Relaxed surfaces of IrVO4 (Cmmm)

Miller indices refer to the conventional cell with roughly a = 6.4 Å, b = 6.4 Å, c = 3.0 Å. A slab's termination, or an adsorbate's site, needn't be the most stable one. Unless it was free, the lattice is the bulk crystal's, which may come from another functional.

A (010) slab (4 Ir, 16 O and 4 V atoms, net moment 5.5 μB), relaxed in r2SCAN:
24
Lattice="3.0463 0 0 0 6.3508 0 0 0 26.6205" pbc="T T F"
O 1.523 0 7.18
Ir 0 0 8.36
O 0 2.002 8.413
O 0 4.349 8.413
V 1.523 3.175 8.752
O 1.523 0 9.715
O 1.523 3.175 10.503
V 1.523 0 11.557
O 0 1.211 11.692
O 0 5.14 11.692
Ir 0 3.175 11.832
O 1.523 3.175 13.068
O 1.523 0 13.553
Ir 0 0 14.789
O 0 1.964 14.929
O 0 4.386 14.929
V 1.523 3.175 15.063
O 1.523 0 16.118
O 1.523 3.175 16.905
V 1.523 0 17.868
O 0 1.173 18.208
O 0 5.177 18.208
Ir 0 3.175 18.261
O 1.523 3.175 19.441
